Relaxed crystal structures

MgInF5 (C2/c), relaxed in r2SCAN:
{"group": "C2/c", "cell": {"a": 8.659, "b": 6.379, "c": 7.274, "beta": 114.39}, "sites": [["Mg", "4a", 0, 0, 0], ["In", "4e", 0, 0.4472, 0.25], ["F", "4e", 0, 0.1085, 0.25], ["F", "8f", 0.0168, 0.3102, 0.9618], ["F", "8f", 0.2452, 0.0404, 0.6316]]}

Mg7In8ReF40 (P-1), relaxed in r2SCAN:
{"group": "P-1", "cell": {"a": 8.77, "b": 9.696, "c": 9.821, "alpha": 82.53, "beta": 71.53, "gamma": 71.31}, "sites": [["Mg", "1a", 0, 0, 0], ["Mg", "1e", 0.5, 0.5, 0], ["Mg", "1f", 0.5, 0, 0.5], ["Mg", "2i", 0.0082, 0.2473, 0.2492], ["Mg", "2i", 0.4996, 0.7505, 0.2501], ["In", "2i", 0, 0.0926, 0.6517], ["In", "2i", 0.001, 0.6057, 0.1391], ["In", "2i", 0.488, 0.6006, 0.6539], ["In", "2i", 0.4964, 0.9027, 0.8506], ["Re", "1g", 0, 0.5, 0.5], ["F", "2i", 0.0016, 0.0735, 0.1767], ["F", "2i", 0.0086, 0.8785, 0.5695], ["F", "2i", 0.0111, 0.4334, 0.3094], ["F", "2i", 0.0168, 0.3209, 0.6373], ["F", "2i", 0.0176, 0.3776, 0.0716], ["F", "2i", 0.0209, 0.8202, 0.1275], ["F", "2i", 0.2336, 0.6731, 0.7053], ["F", "2i", 0.2423, 0.967, 0.9222], ["F", "2i", 0.245, 0.474, 0.4275], ["F", "2i", 0.2494, 0.1748, 0.2109], ["F", "2i", 0.2529, 0.8222, 0.294], ["F", "2i", 0.2538, 0.0411, 0.5778], ["F", "2i", 0.2539, 0.3254, 0.792], ["F", "2i", 0.2559, 0.5366, 0.0735], ["F", "2i", 0.4788, 0.6837, 0.8724], ["F", "2i", 0.4837, 0.1846, 0.373], ["F", "2i", 0.4891, 0.1209, 0.9302], ["F", "2i", 0.4904, 0.6206, 0.4302], ["F", "2i", 0.4992, 0.5713, 0.1787], ["F", "2i", 0.4989, 0.9302, 0.3213]]}

Mg7In8MoF40 (P-1), relaxed in r2SCAN:
{"group": "P-1", "cell": {"a": 8.777, "b": 9.718, "c": 9.816, "alpha": 82.32, "beta": 71.41, "gamma": 71.19}, "sites": [["Mg", "1a", 0, 0, 0], ["Mg", "1e", 0.5, 0.5, 0], ["Mg", "1f", 0.5, 0, 0.5], ["Mg", "2i", 0.0077, 0.2465, 0.247], ["Mg", "2i", 0.4997, 0.7506, 0.2508], ["In", "2i", 0.0001, 0.0917, 0.6516], ["In", "2i", 0.0009, 0.6054, 0.1401], ["In", "2i", 0.4886, 0.6007, 0.6539], ["In", "2i", 0.4967, 0.9021, 0.8508], ["Mo", "1g", 0, 0.5, 0.5], ["F", "2i", 0.0025, 0.0733, 0.1754], ["F", "2i", 0.0081, 0.4295, 0.312], ["F", "2i", 0.009, 0.8782, 0.5702], ["F", "2i", 0.0185, 0.3777, 0.0708], ["F", "2i", 0.0207, 0.8201, 0.1286], ["F", "2i", 0.0229, 0.3151, 0.6307], ["F", "2i", 0.2351, 0.6746, 0.7077], ["F", "2i", 0.2426, 0.9661, 0.9217], ["F", "2i", 0.2491, 0.1748, 0.2111], ["F", "2i", 0.2508, 0.476, 0.4202], ["F", "2i", 0.2533, 0.8224, 0.294], ["F", "2i", 0.2541, 0.3256, 0.7887], ["F", "2i", 0.2545, 0.0366, 0.5775], ["F", "2i", 0.256, 0.5366, 0.0778], ["F", "2i", 0.4784, 0.6834, 0.8717], ["F", "2i", 0.4818, 0.1857, 0.3743], ["F", "2i", 0.4884, 0.1213, 0.9305], ["F", "2i", 0.4898, 0.6208, 0.4311], ["F", "2i", 0.4967, 0.4297, 0.8216], ["F", "2i", 0.4998, 0.9306, 0.3208]]}

Mg7In8MoF40 (P-1), relaxed in r2SCAN0:
{"group": "P-1", "cell": {"a": 8.719, "b": 9.659, "c": 9.75, "alpha": 82.31, "beta": 71.4, "gamma": 71.31}, "sites": [["Mg", "1a", 0, 0, 0], ["Mg", "1e", 0.5, 0.5, 0], ["Mg", "1f", 0.5, 0, 0.5], ["Mg", "2i", 0.0081, 0.2464, 0.2463], ["Mg", "2i", 0.4996, 0.7506, 0.2505], ["In", "2i", 0, 0.0918, 0.6515], ["In", "2i", 0.0006, 0.6055, 0.1403], ["In", "2i", 0.4877, 0.601, 0.654], ["In", "2i", 0.4967, 0.902, 0.8506], ["Mo", "1g", 0, 0.5, 0.5], ["F", "2i", 0.0028, 0.0728, 0.1755], ["F", "2i", 0.0065, 0.4296, 0.3121], ["F", "2i", 0.0092, 0.8785, 0.5705], ["F", "2i", 0.0192, 0.3158, 0.6322], ["F", "2i", 0.0192, 0.378, 0.0702], ["F", "2i", 0.0188, 0.8204, 0.1281], ["F", "2i", 0.2347, 0.6751, 0.7094], ["F", "2i", 0.2434, 0.9645, 0.9223], ["F", "2i", 0.2497, 0.1742, 0.2106], ["F", "2i", 0.2527, 0.4696, 0.4198], ["F", "2i", 0.2539, 0.8227, 0.2932], ["F", "2i", 0.2547, 0.0393, 0.5763], ["F", "2i", 0.2546, 0.3255, 0.7885], ["F", "2i", 0.2559, 0.5381, 0.0771], ["F", "2i", 0.4799, 0.6836, 0.8721], ["F", "2i", 0.4859, 0.1844, 0.3721], ["F", "2i", 0.4883, 0.1206, 0.9311], ["F", "2i", 0.4887, 0.6207, 0.4317], ["F", "2i", 0.4963, 0.4306, 0.8211], ["F", "2i", 0.4997, 0.9313, 0.3198]]}

Mg8In7RuF40 (C2), relaxed in r2SCAN:
{"group": "C2", "cell": {"a": 14.562, "b": 12.744, "c": 8.694, "beta": 115.09}, "sites": [["Mg", "4c", 0.125, 0, 0.0006], ["Mg", "4c", 0.1246, 0.5004, 0.9983], ["Mg", "4c", 0.1251, 0.7504, 0.5004], ["Mg", "4c", 0.1257, 0.2509, 0.5], ["In", "2a", 0, 0.2765, 0], ["In", "2a", 0, 0.7762, 0], ["In", "2b", 0, 0.9742, 0.5], ["In", "4c", 0.2498, 0.0261, 0.5002], ["In", "4c", 0.2496, 0.2238, 0.9995], ["Ru", "2b", 0, 0.4737, 0.5], ["F", "2a", 0, 0.4469, 0], ["F", "2a", 0, 0.9454, 0], ["F", "2b", 0, 0.3073, 0.5], ["F", "2b", 0, 0.8039, 0.5], ["F", "4c", 0.0674, 0.4788, 0.7467], ["F", "4c", 0.0683, 0.2712, 0.2546], ["F", "4c", 0.0686, 0.7695, 0.2548], ["F", "4c", 0.0691, 0.9798, 0.7555], ["F", "4c", 0.0966, 0.096, 0.4821], ["F", "4c", 0.0966, 0.6547, 0.9799], ["F", "4c", 0.0976, 0.1556, 0.9825], ["F", "4c", 0.0977, 0.5947, 0.4863], ["F", "4c", 0.1512, 0.3459, 0.0125], ["F", "4c", 0.1511, 0.9059, 0.5167], ["F", "4c", 0.1529, 0.8445, 0.0185], ["F", "4c", 0.1584, 0.4029, 0.5196], ["F", "4c", 0.1796, 0.0219, 0.2448], ["F", "4c", 0.1808, 0.2285, 0.7448], ["F", "4c", 0.1823, 0.5209, 0.2439], ["F", "4c", 0.1831, 0.7319, 0.746], ["F", "4c", 0.2489, 0.554, 0.996], ["F", "4c", 0.2495, 0.6953, 0.4994]]}

LiMg6In8RuF40 (P-1), relaxed in r2SCAN:
{"group": "P-1", "cell": {"a": 8.714, "b": 9.686, "c": 9.725, "alpha": 82.74, "beta": 71.62, "gamma": 71.1}, "sites": [["Li", "1a", 0, 0, 0], ["Mg", "1e", 0.5, 0.5, 0], ["Mg", "1f", 0.5, 0, 0.5], ["Mg", "2i", 0.0096, 0.2442, 0.2471], ["Mg", "2i", 0.4984, 0.7513, 0.2517], ["In", "2i", 0.0008, 0.0898, 0.6569], ["In", "2i", 0.0005, 0.6042, 0.1428], ["In", "2i", 0.4906, 0.6005, 0.654], ["In", "2i", 0.4915, 0.904, 0.8517], ["Ru", "1g", 0, 0.5, 0.5], ["F", "2i", 0.0062, 0.0706, 0.1773], ["F", "2i", 0.0106, 0.4309, 0.3107], ["F", "2i", 0.0061, 0.8777, 0.5673], ["F", "2i", 0.0169, 0.3782, 0.0702], ["F", "2i", 0.0221, 0.8114, 0.1417], ["F", "2i", 0.0304, 0.3184, 0.6184], ["F", "2i", 0.2367, 0.6708, 0.7054], ["F", "2i", 0.242, 0.9714, 0.9145], ["F", "2i", 0.2543, 0.1771, 0.2111], ["F", "2i", 0.2456, 0.4746, 0.4252], ["F", "2i", 0.2524, 0.8185, 0.3006], ["F", "2i", 0.2549, 0.3305, 0.7886], ["F", "2i", 0.2552, 0.0366, 0.5759], ["F", "2i", 0.2565, 0.5305, 0.0748], ["F", "2i", 0.4767, 0.6821, 0.8693], ["F", "2i", 0.4807, 0.188, 0.3775], ["F", "2i", 0.4912, 0.1226, 0.9298], ["F", "2i", 0.4908, 0.619, 0.4318], ["F", "2i", 0.5032, 0.4293, 0.8182], ["F", "2i", 0.4993, 0.9304, 0.3215]]}

Mg8FeIn7F40 (C2), relaxed in r2SCAN:
{"group": "C2", "cell": {"a": 14.529, "b": 12.695, "c": 8.675, "beta": 115.16}, "sites": [["Mg", "4c", 0.1228, 0, 0.4916], ["Mg", "4c", 0.1242, 0.2485, 0.0004], ["Mg", "4c", 0.1242, 0.7539, 0.0001], ["Mg", "4c", 0.1253, 0.4996, 0.502], ["Fe", "2a", 0, 0.9791, 0], ["In", "2a", 0, 0.4743, 0], ["In", "2b", 0, 0.2759, 0.5], ["In", "2b", 0, 0.7762, 0.5], ["In", "4c", 0.2494, 0.7232, 0.4991], ["In", "4c", 0.2496, 0.5259, 0.0029], ["F", "2a", 0, 0.3035, 0], ["F", "2a", 0, 0.8179, 0], ["F", "2b", 0, 0.4452, 0.5], ["F", "2b", 0, 0.9468, 0.5], ["F", "4c", 0.0617, 0.9796, 0.238], ["F", "4c", 0.0686, 0.2684, 0.7553], ["F", "4c", 0.0699, 0.4791, 0.2563], ["F", "4c", 0.0699, 0.7707, 0.7549], ["F", "4c", 0.0926, 0.0917, 0.9873], ["F", "4c", 0.0963, 0.1546, 0.4777], ["F", "4c", 0.0959, 0.5971, 0.982], ["F", "4c", 0.0973, 0.655, 0.4815], ["F", "4c", 0.1512, 0.4052, 0.0174], ["F", "4c", 0.1506, 0.8458, 0.5097], ["F", "4c", 0.1535, 0.3442, 0.5204], ["F", "4c", 0.1553, 0.9068, 0.0176], ["F", "4c", 0.1791, 0.522, 0.7467], ["F", "4c", 0.1796, 0.7286, 0.244], ["F", "4c", 0.182, 0.0213, 0.7404], ["F", "4c", 0.1839, 0.231, 0.2458], ["F", "4c", 0.2478, 0.0531, 0.4918], ["F", "4c", 0.2487, 0.1949, 0.9969]]}

Mg8MnIn7F40 (C2), relaxed in r2SCAN:
{"group": "C2", "cell": {"a": 14.554, "b": 12.685, "c": 8.672, "beta": 115.2}, "sites": [["Mg", "4c", 0.1231, 0, 0.4924], ["Mg", "4c", 0.1244, 0.7534, 0.0003], ["Mg", "4c", 0.1246, 0.2476, 0.0004], ["Mg", "4c", 0.1253, 0.4991, 0.5022], ["Mn", "2a", 0, 0.9784, 0], ["In", "2a", 0, 0.4733, 0], ["In", "2b", 0, 0.2753, 0.5], ["In", "2b", 0, 0.7757, 0.5], ["In", "4c", 0.2487, 0.5253, 0.0022], ["In", "4c", 0.2491, 0.7229, 0.4988], ["F", "2a", 0, 0.3015, 0], ["F", "2a", 0, 0.82, 0], ["F", "2b", 0, 0.4444, 0.5], ["F", "2b", 0, 0.9474, 0.5], ["F", "4c", 0.0596, 0.9792, 0.2306], ["F", "4c", 0.0689, 0.2674, 0.7551], ["F", "4c", 0.0692, 0.7717, 0.7547], ["F", "4c", 0.0707, 0.4784, 0.2569], ["F", "4c", 0.095, 0.0909, 0.9886], ["F", "4c", 0.0947, 0.5971, 0.9807], ["F", "4c", 0.0959, 0.1539, 0.4761], ["F", "4c", 0.0974, 0.6549, 0.4812], ["F", "4c", 0.1494, 0.4051, 0.0168], ["F", "4c", 0.1494, 0.8462, 0.5058], ["F", "4c", 0.1539, 0.3434, 0.5217], ["F", "4c", 0.1619, 0.903, 0.0212], ["F", "4c", 0.1769, 0.523, 0.7457], ["F", "4c", 0.1784, 0.7264, 0.2439], ["F", "4c", 0.1832, 0.0208, 0.7403], ["F", "4c", 0.1851, 0.2321, 0.2465], ["F", "4c", 0.2468, 0.0523, 0.4881], ["F", "4c", 0.2491, 0.1943, 0.997]]}

Mg7In8CrF40 (P-1), relaxed in r2SCAN:
{"group": "P-1", "cell": {"a": 8.714, "b": 9.667, "c": 9.751, "alpha": 83.32, "beta": 71.72, "gamma": 71.11}, "sites": [["Mg", "1a", 0, 0, 0], ["Mg", "1e", 0.5, 0.5, 0], ["Mg", "1f", 0.5, 0, 0.5], ["Mg", "2i", 0.0014, 0.252, 0.2496], ["Mg", "2i", 0.5, 0.2494, 0.7503], ["In", "2i", 0.0014, 0.0914, 0.6521], ["In", "2i", 0.0019, 0.6047, 0.145], ["In", "2i", 0.4989, 0.5979, 0.6518], ["In", "2i", 0.4986, 0.9021, 0.8491], ["Cr", "1g", 0, 0.5, 0.5], ["F", "2i", 0.0009, 0.0718, 0.1792], ["F", "2i", 0.0006, 0.4357, 0.316], ["F", "2i", 0.0082, 0.8772, 0.5692], ["F", "2i", 0.01, 0.3802, 0.0717], ["F", "2i", 0.0266, 0.3009, 0.6461], ["F", "2i", 0.0341, 0.8161, 0.1109], ["F", "2i", 0.2441, 0.4799, 0.4179], ["F", "2i", 0.2439, 0.9729, 0.9168], ["F", "2i", 0.2446, 0.6749, 0.7051], ["F", "2i", 0.2468, 0.177, 0.2091], ["F", "2i", 0.254, 0.326, 0.798], ["F", "2i", 0.2539, 0.8293, 0.2942], ["F", "2i", 0.2576, 0.0226, 0.5764], ["F", "2i", 0.2576, 0.5275, 0.0756], ["F", "2i", 0.4726, 0.1878, 0.3753], ["F", "2i", 0.4756, 0.6851, 0.8719], ["F", "2i", 0.4919, 0.1205, 0.931], ["F", "2i", 0.4942, 0.6202, 0.4302], ["F", "2i", 0.4955, 0.07, 0.6811], ["F", "2i", 0.4959, 0.5709, 0.1812]]}

Mg7NiIn8F40 (P-1), relaxed in r2SCAN:
{"group": "P-1", "cell": {"a": 8.716, "b": 9.679, "c": 9.68, "alpha": 82.51, "beta": 71.44, "gamma": 71.33}, "sites": [["Mg", "1a", 0, 0, 0], ["Mg", "1e", 0.5, 0.5, 0], ["Mg", "1f", 0.5, 0, 0.5], ["Mg", "2i", 0.0006, 0.2495, 0.25], ["Mg", "2i", 0.5, 0.25, 0.75], ["Ni", "1g", 0, 0.5, 0.5], ["In", "2i", 0.0001, 0.0984, 0.6512], ["In", "2i", 0.0001, 0.5992, 0.1508], ["In", "2i", 0.499, 0.5989, 0.6517], ["In", "2i", 0.4997, 0.9015, 0.8487], ["F", "2i", 0.0003, 0.0706, 0.1792], ["F", "2i", 0.001, 0.4294, 0.3189], ["F", "2i", 0.0154, 0.8779, 0.5677], ["F", "2i", 0.0159, 0.3776, 0.0678], ["F", "2i", 0.0176, 0.8176, 0.1274], ["F", "2i", 0.0193, 0.3167, 0.6288], ["F", "2i", 0.2446, 0.6741, 0.7124], ["F", "2i", 0.2451, 0.9638, 0.9225], ["F", "2i", 0.2457, 0.1727, 0.2124], ["F", "2i", 0.2461, 0.4677, 0.4212], ["F", "2i", 0.2544, 0.8264, 0.2879], ["F", "2i", 0.2548, 0.0355, 0.5774], ["F", "2i", 0.2546, 0.3263, 0.7885], ["F", "2i", 0.2549, 0.5368, 0.0765], ["F", "2i", 0.482, 0.1832, 0.3728], ["F", "2i", 0.4827, 0.6828, 0.8723], ["F", "2i", 0.4847, 0.122, 0.9322], ["F", "2i", 0.4852, 0.6222, 0.4323], ["F", "2i", 0.4999, 0.0706, 0.6793], ["F", "2i", 0.4995, 0.4294, 0.8208]]}

Mg8In7WF40 (C2), relaxed in r2SCAN:
{"group": "C2", "cell": {"a": 14.548, "b": 12.807, "c": 8.711, "beta": 115.02}, "sites": [["Mg", "4c", 0.1243, 0, 0.4984], ["Mg", "4c", 0.1247, 0.2525, 0.0008], ["Mg", "4c", 0.1254, 0.7522, 0.9992], ["Mg", "4c", 0.1263, 0.504, 0.5015], ["In", "2a", 0, 0.0281, 0], ["In", "2a", 0, 0.5294, 0], ["In", "2b", 0, 0.7268, 0.5], ["In", "4c", 0.2487, 0.2771, 0.5001], ["In", "4c", 0.2495, 0.4759, 0.0013], ["W", "2b", 0, 0.2393, 0.5], ["F", "2a", 0, 0.1965, 0], ["F", "2a", 0, 0.6994, 0], ["F", "2b", 0, 0.029, 0.5], ["F", "2b", 0, 0.5584, 0.5], ["F", "4c", 0.0667, 0.5215, 0.2553], ["F", "4c", 0.0678, 0.2423, 0.7562], ["F", "4c", 0.0678, 0.7325, 0.7536], ["F", "4c", 0.0738, 0.021, 0.2532], ["F", "4c", 0.0982, 0.4078, 0.988], ["F", "4c", 0.0981, 0.907, 0.9834], ["F", "4c", 0.1012, 0.3477, 0.4876], ["F", "4c", 0.1016, 0.842, 0.4832], ["F", "4c", 0.1367, 0.1602, 0.5103], ["F", "4c", 0.1502, 0.5973, 0.0126], ["F", "4c", 0.1517, 0.0973, 0.0093], ["F", "4c", 0.1569, 0.6548, 0.5176], ["F", "4c", 0.1789, 0.2688, 0.2463], ["F", "4c", 0.1813, 0.4821, 0.7463], ["F", "4c", 0.187, 0.7668, 0.2459], ["F", "4c", 0.1896, 0.9818, 0.745], ["F", "4c", 0.2493, 0.8068, 0.9954], ["F", "4c", 0.2499, 0.4471, 0.5018]]}

CuMg7In8F40 (P-1), relaxed in r2SCAN:
{"group": "P-1", "cell": {"a": 8.697, "b": 9.675, "c": 9.69, "alpha": 83.3, "beta": 71.67, "gamma": 71.24}, "sites": [["Cu", "1a", 0, 0, 0], ["Mg", "1e", 0.5, 0.5, 0], ["Mg", "1f", 0.5, 0, 0.5], ["Mg", "1g", 0, 0.5, 0.5], ["Mg", "2i", 0.0011, 0.2476, 0.2478], ["Mg", "2i", 0.4997, 0.2505, 0.7496], ["In", "2i", 0.0009, 0.1027, 0.6481], ["In", "2i", 0.0014, 0.5936, 0.1528], ["In", "2i", 0.4975, 0.9025, 0.849], ["In", "2i", 0.5, 0.4017, 0.3483], ["F", "2i", 0.0001, 0.5724, 0.6795], ["F", "2i", 0.0005, 0.9341, 0.8222], ["F", "2i", 0.0102, 0.8812, 0.5726], ["F", "2i", 0.011, 0.3773, 0.0678], ["F", "2i", 0.0261, 0.8044, 0.1412], ["F", "2i", 0.0281, 0.317, 0.6159], ["F", "2i", 0.2392, 0.9765, 0.9212], ["F", "2i", 0.2449, 0.469, 0.4185], ["F", "2i", 0.2451, 0.6769, 0.7105], ["F", "2i", 0.2472, 0.1732, 0.2064], ["F", "2i", 0.254, 0.3292, 0.7913], ["F", "2i", 0.2545, 0.8266, 0.2965], ["F", "2i", 0.2566, 0.0302, 0.5751], ["F", "2i", 0.2574, 0.5242, 0.0777], ["F", "2i", 0.4727, 0.687, 0.8756], ["F", "2i", 0.4791, 0.1838, 0.3714], ["F", "2i", 0.4893, 0.6211, 0.4317], ["F", "2i", 0.4917, 0.1206, 0.9308], ["F", "2i", 0.4944, 0.0712, 0.6816], ["F", "2i", 0.4966, 0.5703, 0.1807]]}
